Relaxed structures: LaAl0.75In0.25O3/NaTa0.75Nb0.25O3 on SrTiO3(001)

Each layer is strained to the substrate's lattice, and an alloy is one ordered cell. In a superlattice, the layers' middles were held while the interfaces relaxed.

A superlattice of the two layers (Al8In3La11Na13Nb3O72Ta10), relaxed in r2SCAN:
120
Lattice="5.524 0 0 0 5.524 0 0.0305 -0.1896 46.5213" pbc="T T T"
O 3.875 1.269 0.429
O 4.32 3.916 0.464
O 2.417 2.814 2.035
O 0.356 0.026 2.083
La 5.517 2.672 2.082
La 2.777 5.439 2.08
O 4.148 1.377 3.689
O 4.128 4.119 3.707
Al 2.759 2.738 3.933
Al 0.019 5.494 3.888
O 1.408 1.354 4.124
O 1.378 4.099 4.139
O 5.21 5.485 5.685
La 2.772 0.037 5.773
O 3.08 2.666 5.8
La 5.522 2.77 5.77
O 1.203 1.677 7.529
O 1.762 4.272 7.522
Al 2.773 2.693 7.745
In 0.011 5.455 7.745
O 3.785 1.114 7.968
O 4.343 3.71 7.961
La 0.024 2.633 9.75
O 2.467 2.731 9.719
La 2.779 5.366 9.747
O 0.332 5.419 9.818
O 4.191 1.321 11.386
O 4.118 4.068 11.422
Al 2.779 2.659 11.618
Al 0.017 5.421 11.618
O 1.44 1.25 11.814
O 1.367 3.997 11.85
O 5.226 5.423 13.418
La 2.779 -0.048 13.488
O 3.091 2.587 13.516
La 0.01 2.685 13.486
O 1.213 1.614 15.28
O 1.78 4.207 15.279
Al 2.793 2.626 15.491
In 0.023 5.386 15.497
O 3.787 1.032 15.729
O 4.374 3.625 15.671
La 0.045 2.565 17.462
O 2.517 2.677 17.462
O 0.318 5.342 17.572
La 2.789 5.3 17.562
O 4.221 1.267 19.172
O 4.175 3.96 19.218
Al 2.779 2.578 19.342
Al 0.041 5.353 19.394
O 1.412 1.217 19.514
O 1.357 3.914 19.559
La 0.029 2.59 21.019
Na 2.805 5.331 21.015
O 3.035 2.519 21.285
O 5.279 5.383 21.283
O 1.597 4.165 22.946
O 1.129 1.467 23.028
Ta 2.8 2.529 23.208
Ta 0.045 5.308 23.204
O 4.41 3.712 23.381
O 3.932 0.975 23.478
Na 0.024 2.403 25.193
O 2.456 2.708 25.162
Na 2.809 5.153 25.204
O 0.376 5.405 25.161
O 3.969 1.007 26.84
O 4.389 3.767 26.854
Nb 2.786 2.49 27.105
Ta 0.052 5.252 27.111
O 1.199 1.422 27.34
O 1.627 4.187 27.376
Na 2.793 -0.118 29.075
O 3.16 2.517 29.051
Na 0.039 2.643 29.065
O 5.187 5.296 29.051
O 1.236 1.366 30.727
O 1.588 4.128 30.727
Ta 2.793 2.573 31
Ta 0.031 5.335 31
O 3.998 1.017 31.273
O 4.35 3.779 31.273
O 0.411 -0.122 32.94
Na 5.53 2.455 32.944
O 2.412 2.639 32.94
Na 2.816 5.215 32.944
O 3.993 1.011 34.608
O 4.357 3.775 34.608
Nb 2.793 2.573 34.88
Ta 0.031 5.335 34.88
O 1.229 1.371 35.153
O 1.592 4.134 35.153
Na 2.769 -0.07 36.817
O 3.174 2.506 36.821
Na 0.055 2.691 36.817
O 5.174 5.268 36.821
O 1.242 1.352 38.458
O 1.573 4.109 38.459
Ta 2.785 2.582 38.739
Ta 0.028 5.343 38.765
O 4.008 1.031 39.026
O 4.322 3.79 39.031
Na 5.531 2.474 40.644
O 0.441 -0.15 40.665
O 2.363 2.603 40.674
Na 2.805 5.256 40.655
O 3.987 0.99 42.292
O 4.355 3.728 42.276
Ta 5.541 -0.12 42.632
Nb 2.817 2.641 42.564
O 1.239 1.334 42.923
O 1.605 4.096 42.88
O 5.088 5.153 44.448
Na 2.78 -0.026 44.464
Na 0.064 2.755 44.467
O 3.219 2.464 44.561
O 1.869 4.327 46.348
In 0.042 -0.156 46.443
O 1.127 1.67 46.355
Ta 2.795 2.622 46.427
